Relaxed crystal structures

TiCoOsGa (F-43m), relaxed in r2SCAN:
{"group": "F-43m", "cell": {"a": 5.956}, "sites": [["Ti", "4a", 0, 0, 0], ["Co", "4c", 0.25, 0.25, 0.25], ["Os", "4d", 0.75, 0.75, 0.75], ["Ga", "4b", 0.5, 0.5, 0.5]]}

Fe2VGa (Fm-3m), no spin, relaxed in r2SCAN:
{"group": "Fm-3m", "cell": {"a": 5.663}, "sites": [["V", "4a", 0, 0, 0], ["Fe", "8c", 0.25, 0.25, 0.25], ["Ga", "4b", 0.5, 0.5, 0.5]]}

Os2VGa (Fm-3m), relaxed in r2SCAN:
{"group": "Fm-3m", "cell": {"a": 6.015}, "sites": [["V", "4a", 0, 0, 0], ["Os", "8c", 0.25, 0.25, 0.25], ["Ga", "4b", 0.5, 0.5, 0.5]]}

Os6GaB3 (P-6m2), relaxed in r2SCAN:
{"group": "P-6m2", "cell": {"a": 2.846, "c": 16.915}, "sites": [["Ga", "1a", 0, 0, 0], ["Os", "2h", "1/3", "2/3", 0.1209], ["B", "2g", 0, 0, 0.2048], ["Os", "2h", "1/3", "2/3", 0.2903], ["Os", "2g", 0, 0, 0.4159], ["B", "1d", "1/3", "2/3", 0.5]]}

Os2B (P63/mmc), no spin, relaxed in r2SCAN:
{"group": "P6_3/mmc", "cell": {"a": 2.841, "c": 9.95}, "sites": [["Os", "4f", "1/3", "2/3", 0.6076], ["B", "2c", "1/3", "2/3", 0.25]]}

Os6GaB3 (P63/mmc), relaxed in r2SCAN:
{"group": "P6_3/mmc", "cell": {"a": 2.828, "c": 34.229}, "sites": [["Ga", "2a", 0, 0, 0], ["Os", "4f", "1/3", "2/3", 0.0619], ["Os", "4e", 0, 0, 0.1239], ["B", "4f", "1/3", "2/3", 0.1643], ["Os", "4e", 0, 0, 0.2077], ["B", "2c", "1/3", "2/3", 0.25]]}

Os6GaB3 (P-6m2), no spin, relaxed in r2SCAN:
{"group": "P-6m2", "cell": {"a": 2.837, "c": 33.994}, "sites": [["Os", "1a", 0, 0, 0], ["Os", "2h", "1/3", "2/3", 0.0612], ["Ga", "2g", 0, 0, 0.123], ["Os", "2h", "1/3", "2/3", 0.1835], ["Os", "2g", 0, 0, 0.2458], ["B", "2h", "1/3", "2/3", 0.2864], ["Os", "2g", 0, 0, 0.3301], ["B", "2h", "1/3", "2/3", 0.3722], ["Os", "2g", 0, 0, 0.415], ["B", "2h", "1/3", "2/3", 0.4575], ["Os", "1b", 0, 0, 0.5]]}

W5Os9Ga2B4 (Cmmm), relaxed in r2SCAN:
{"group": "Cmmm", "cell": {"a": 13.279, "b": 13.227, "c": 2.909}, "sites": [["W", "2d", 0, 0, 0.5], ["Os", "2c", 0.5, 0, 0.5], ["Ga", "4e", 0.25, 0.25, 0], ["B", "4i", 0, 0.1301, 0], ["B", "4g", 0.3759, 0, 0], ["W", "4g", 0.1806, 0, 0], ["W", "4i", 0, 0.3206, 0], ["Os", "8q", 0.1107, 0.1753, 0.5], ["Os", "8q", 0.175, 0.3912, 0.5]]}

Os13Be5Ga2 (P-6m2), no spin, relaxed in r2SCAN:
{"group": "P-6m2", "cell": {"a": 2.757, "c": 38.797}, "sites": [["Os", "1a", 0, 0, 0], ["Be", "2h", "1/3", "2/3", 0.045], ["Os", "2g", 0, 0, 0.0915], ["Os", "2h", "1/3", "2/3", 0.1455], ["Ga", "2g", 0, 0, 0.2], ["Os", "2h", "1/3", "2/3", 0.2546], ["Os", "2g", 0, 0, 0.3088], ["Be", "2h", "1/3", "2/3", 0.3541], ["Os", "2g", 0, 0, 0.3997], ["Os", "2h", "1/3", "2/3", 0.4538], ["Be", "1b", 0, 0, 0.5]]}

TaW6Os2Ga (R3m), relaxed in r2SCAN:
{"group": "R3m", "cell": {"a": 4.432, "c": 54.743}, "sites": [["Ta", "3a", 0, 0, 0], ["Os", "3a", 0, 0, 0.049], ["Ga", "3a", 0, 0, 0.0968], ["W", "3a", 0, 0, 0.1466], ["W", "3a", 0, 0, 0.1971], ["W", "3a", 0, 0, 0.2477], ["W", "3a", 0, 0, 0.2985], ["Os", "3a", 0, 0, 0.3488], ["Ta", "3a", 0, 0, 0.3981], ["Os", "3a", 0, 0, 0.4472], ["W", "3a", 0, 0, 0.497], ["W", "3a", 0, 0, 0.5473], ["W", "3a", 0, 0, 0.5978], ["W", "3a", 0, 0, 0.6481], ["Ga", "3a", 0, 0, 0.6988], ["Os", "3a", 0, 0, 0.748], ["W", "3a", 0, 0, 0.7967], ["W", "3a", 0, 0, 0.847], ["W", "3a", 0, 0, 0.8974], ["W", "3a", 0, 0, 0.948]]}
